Relaxed surfaces of RhSb2 (P21/c)

Miller indices refer to the conventional cell with roughly a = 6.7 Å, b = 6.6 Å, c = 6.7 Å, beta = 116.8°. A slab's termination, or an adsorbate's site, needn't be the most stable one. Unless it was free, the lattice is the bulk crystal's, which may come from another functional.

A (100) slab (8 Rh and 16 Sb atoms), relaxed in r2SCAN+rVV10:
24
Lattice="6.585 0 0 0 6.7144 0 0 0 24.4335" pbc="T T F"
Sb 4.227 1.646 7.286
Sb 5.65 5.003 7.286
Rh 6.529 2.671 7.989
Rh 3.349 6.028 7.989
Sb 0.926 0.272 8.216
Sb 2.366 3.629 8.216
Sb 4.212 0.192 10.195
Sb 5.666 3.55 10.195
Rh 0.017 1.138 10.594
Rh 3.276 4.495 10.594
Sb 2.394 2.085 11.33
Sb 0.899 5.442 11.33
Sb 5.686 1.273 13.104
Sb 4.191 4.63 13.104
Rh 3.309 2.219 13.84
Rh 6.568 5.577 13.84
Sb 0.919 3.165 14.238
Sb 2.373 6.522 14.238
Sb 4.219 3.085 16.218
Sb 5.659 6.442 16.218
Rh 3.236 0.687 16.444
Rh 0.056 4.044 16.444
Sb 0.935 1.712 17.148
Sb 2.358 5.069 17.148

A (001) slab (8 Rh and 16 Sb atoms), relaxed in r2SCAN+rVV10:
24
Lattice="6.585 0 0 0 6.6357 0 0 0 24.8385" pbc="T T F"
Sb 2.394 0.097 7.403
Sb 0.974 3.28 7.512
Rh 0.093 5.648 7.869
Rh 3.254 2.351 8.243
Sb 4.277 4.748 8.242
Sb 5.705 1.356 8.563
Sb 0.93 5.259 10.249
Sb 2.377 1.729 10.509
Rh 3.309 4.178 10.664
Rh 6.583 0.906 11.169
Sb 5.677 3.335 11.303
Sb 4.197 6.469 11.666
Sb 2.388 3.82 13.173
Sb 0.908 0.319 13.535
Rh 0.002 2.747 13.67
Rh 3.276 6.111 14.175
Sb 4.208 1.924 14.33
Sb 5.655 5.03 14.589
Sb 0.88 2.297 16.275
Rh 3.331 1.302 16.596
Sb 2.308 5.541 16.597
Rh 6.492 4.641 16.97
Sb 5.611 0.373 17.327
Sb 4.191 3.556 17.435

A (010) slab (8 Rh and 16 Sb atoms), relaxed in r2SCAN+rVV10:
24
Lattice="6.6357 0 0 -2.9824 6.0157 0 0 0 26.0337" pbc="T T F"
Sb 1.743 1.026 7.108
Sb 3.967 3.718 7.214
Rh 4.085 1.265 8.221
Rh -0.531 4.839 8.253
Sb -0.133 2.243 8.925
Sb 1.96 4.934 8.922
Sb 3.345 1.957 10.487
Sb -1.638 5.272 10.493
Rh 0.91 1.73 11.383
Rh 2.7 4.289 11.381
Sb 5.249 0.751 12.267
Sb 0.262 4.069 12.264
Sb 1.753 1.061 13.769
Sb 3.758 3.759 13.766
Rh 4.191 1.281 14.653
Rh -0.581 4.738 14.65
Sb -0.147 2.264 15.541
Sb 1.854 4.965 15.547
Sb 3.452 1.926 17.112
Sb -1.624 5.251 17.109
Rh 0.96 1.831 17.78
Rh 2.594 4.273 17.813
Sb 5.458 0.71 18.819
Sb 0.252 4.034 18.926

A (11-1) slab (12 Rh and 24 Sb atoms), relaxed in r2SCAN+rVV10:
36
Lattice="7.0382 0 0 -3.4445 8.6908 0 0 0 26.9629" pbc="T T F"
Sb 1.689 4.251 7.475
Sb -1.605 5.896 7.651
Sb 3.593 1.889 8.266
Sb -0.015 1.684 8.522
Rh 3.77 4.412 9.115
Rh 1.987 0.002 9.165
Rh -0.215 4.315 9.287
Rh 5.033 0.057 9.372
Sb 3.535 7.032 9.73
Sb 0.069 6.804 10.063
Sb 1.851 4.006 10.935
Sb 5.192 3.817 11.209
Sb 1.801 1.173 11.433
Sb 5.182 1.034 11.728
Sb 3.619 6.896 12.627
Sb -0.058 6.683 12.931
Rh 0.168 0.699 13.416
Rh 1.984 5.039 13.412
Rh 3.277 0.589 13.547
Rh 5.055 4.94 13.551
Sb 0.058 3.296 14.032
Sb 3.419 3.083 14.335
Sb 5.301 0.254 15.235
Sb 1.644 0.115 15.53
Sb 1.847 6.162 15.754
Sb -1.851 5.972 16.028
Sb -0.069 3.174 16.9
Sb 3.503 2.947 17.232
Rh 5.45 1.231 17.591
Rh 0.215 5.664 17.676
Rh 1.458 1.286 17.798
Rh 3.268 5.567 17.847
Sb 0.015 8.295 18.44
Sb 3.445 8.09 18.697
Sb 1.605 4.082 19.312
Sb -1.689 5.728 19.488
